Relaxed structures from a DFT study of the aqueous cleavage of the Si-O bond of Si(OH)3-OAl(OH)2(H2O) (a cluster model of a silicate of Al) by water (helped by H3PO4); 3 further explicit waters

They can include metastable forms and fragments. Learned potentials proposed many of the starting structures.

The reactants' complex (1 Al, 18 H, 15 O, 1 P and 1 Si atoms, singlet), relaxed in B3LYP-D4 in a continuum of water:
36
pbc="F F F"
O -1.274 1.669 -0.98
Al -1.117 1.655 0.828
O -1.729 3.151 1.434
O -2.259 0.297 1.253
O 0.478 1.224 1.315
Si 1.879 0.493 1.056
O 1.666 -1.108 0.699
O 2.76 0.689 2.429
O 2.746 1.106 -0.186
O -0.346 -2.51 1.763
O -0.729 -0.505 -2.242
P 0.719 -0.694 -2.639
O 1.588 0.535 -2.564
O 1.377 -1.879 -1.81
O 0.68 -1.289 -4.12
O -1.749 -0.913 3.485
O 0.44 2.986 -2.389
O -2.006 -1.791 -0.292
H -1.117 0.786 -1.468
H -1.23 3.626 2.111
H -2.123 -0.102 2.18
H -2.264 -0.498 0.626
H 0.96 -1.627 1.172
H 3.651 0.311 2.456
H 2.388 0.931 -1.094
H -0.968 -2.429 0.999
H -0.176 -3.458 1.877
H 1.55 -1.365 -4.548
H -0.671 2.32 -1.481
H 1.539 -1.636 -0.848
H -1.158 -0.4 4.059
H -1.17 -1.576 3.037
H 1.031 3.555 -1.873
H 0.944 2.143 -2.532
H -2.779 -2.272 -0.624
H -1.529 -1.426 -1.087

The products' complex (1 Al, 18 H, 15 O, 1 P and 1 Si atoms, singlet), relaxed in B3LYP-D4 in a continuum of water:
36
pbc="F F F"
O -1.174 1.897 1.199
Al 0.313 2.711 0.676
O 0.213 4.407 0.335
O 0.701 1.739 -0.83
O 1.558 2.347 1.854
Si 0.795 -1.221 1.792
O 1.599 -1.514 0.384
O -0.738 -0.71 1.501
O 1.604 -0.149 2.702
O 0.415 -1.984 -1.886
O -2.861 1.278 -0.716
P -2.439 -0.034 -1.503
O -2.506 -1.233 -0.433
O -0.973 0.118 -1.928
O -3.432 -0.313 -2.572
O -1.493 -3.652 -1.438
O 0.724 -2.687 2.505
O 3.049 0.475 -0.704
H -1.651 2.279 1.951
H -0.401 4.715 -0.346
H 0.015 1.113 -1.253
H 1.592 1.29 -0.861
H 2.216 -0.811 0.051
H -0.914 0.276 1.469
H 1.623 0.816 2.418
H 0.894 -1.895 -0.998
H -0.148 -1.106 -1.965
H -2.227 1.549 0.022
H -1.835 -1.14 0.303
H 2.432 2.751 1.767
H -1.942 -3.998 -2.225
H -0.278 -2.728 -1.77
H 0.121 -2.814 3.253
H -2.076 -2.94 -1.093
H 3.524 0.236 -1.516
H 3.698 0.931 -0.143

An intermediate (1 Al, 18 H, 15 O, 1 P and 1 Si atoms, singlet), relaxed in B3LYP-D4 in a continuum of water:
36
pbc="F F F"
O -1.486 2.209 0.896
Al 0.222 2.443 0.592
O 1.048 3.902 0.965
O 0.407 1.885 -1.119
O 1.056 1.143 1.56
Si 0.742 -0.67 1.602
O 1.681 -0.979 0.282
O -0.89 -0.427 1.423
O 1.41 -0.728 3.109
O 0.64 -1.881 -2.158
O -3.129 1.262 -0.944
P -2.588 -0.058 -1.659
O -2.567 -1.186 -0.516
O -1.155 0.196 -2.112
O -3.566 -0.482 -2.698
O -0.712 -3.491 -0.458
O 0.391 -2.532 1.64
O 2.876 0.938 -1.315
H -1.925 2.726 1.587
H 0.761 4.74 0.577
H -0.271 1.194 -1.525
H 1.329 1.575 -1.346
H 2.152 -0.229 -0.142
H -1.226 0.5 1.431
H 1.579 -1.599 3.496
H 1.132 -1.614 -1.353
H -0.034 -1.164 -2.244
H -2.512 1.649 -0.251
H -1.922 -0.986 0.217
H 1.801 1.428 2.115
H -1.59 -3.068 -0.479
H -0.225 -3.02 -1.187
H -0.16 -2.834 2.382
H -0.046 -2.936 0.787
H 3.214 0.537 -2.132
H 3.565 1.556 -1.021

An intermediate (1 Al, 18 H, 15 O, 1 P and 1 Si atoms, singlet), relaxed in B3LYP-D4 in a continuum of water:
36
pbc="F F F"
O -1.915 -0.022 2.466
Al -1.564 0.317 0.821
O -1.722 -1.179 -0.215
O -2.916 1.389 0.218
O -0.125 1.134 0.381
Si 1.105 1.338 -0.641
O 2.053 2.7 -0.561
O 0.117 1.825 -2.008
O 1.765 -0.003 -1.43
O -1.402 -0.413 -2.7
O 2.138 -2.448 -0.547
P 1.298 -2.732 0.773
O 1.935 -4.101 1.303
O -0.137 -3.057 0.462
O 1.541 -1.607 1.754
O -2.277 2.942 -1.651
O 2.281 0.74 0.879
O 0.001 -1.389 3.965
H -1.262 -0.491 3.03
H -1.63 -0.985 -1.203
H -3.838 1.09 0.174
H -2.719 2.062 -0.556
H 1.819 3.392 -1.197
H 0.587 2.133 -2.798
H 1.429 -0.126 -2.331
H -2.24 -0.156 -3.115
H -0.913 0.433 -2.553
H 2.032 -1.506 -0.885
H 2.859 -4.024 1.597
H -1.097 -1.958 0.027
H -2.192 3.86 -1.349
H -1.347 2.619 -1.814
H 2.021 -0.164 1.246
H 3.229 0.69 0.675
H 0.468 -0.817 4.592
H 0.618 -1.487 3.195

An intermediate (1 Al, 18 H, 15 O, 1 P and 1 Si atoms, singlet), relaxed in B3LYP-D4 in a continuum of water:
36
pbc="F F F"
O -1.781 2.14 0.795
Al -0.082 2.491 0.547
O 0.385 4.124 0.834
O 0.193 1.939 -1.167
O 0.836 1.289 1.52
Si 0.675 -0.664 1.634
O 1.659 -0.751 0.279
O -0.977 -0.463 1.444
O 1.372 -0.449 3.132
O 0.626 -1.739 -1.857
O -3.236 1.012 -1.062
P -2.615 -0.315 -1.679
O -2.538 -1.38 -0.493
O -1.176 0.001 -2.114
O -3.53 -0.84 -2.728
O -0.184 -3.777 -0.536
O 0.553 -2.388 1.677
O 2.76 1.312 -1.246
H -2.296 2.645 1.44
H 1.321 4.363 0.871
H -0.384 1.176 -1.547
H 1.15 1.723 -1.361
H 2.075 0.073 -0.049
H -1.353 0.443 1.438
H 1.583 -1.275 3.591
H 1.114 -1.355 -1.047
H -0.157 -1.071 -2.018
H -2.678 1.463 -0.35
H -1.911 -1.12 0.243
H 1.407 1.633 2.223
H 0.242 -2.612 -1.483
H 0.384 -4.557 -0.632
H -0.064 -2.719 2.345
H 0.095 -3.344 0.316
H 3.206 0.957 -2.032
H 3.325 2.036 -0.93
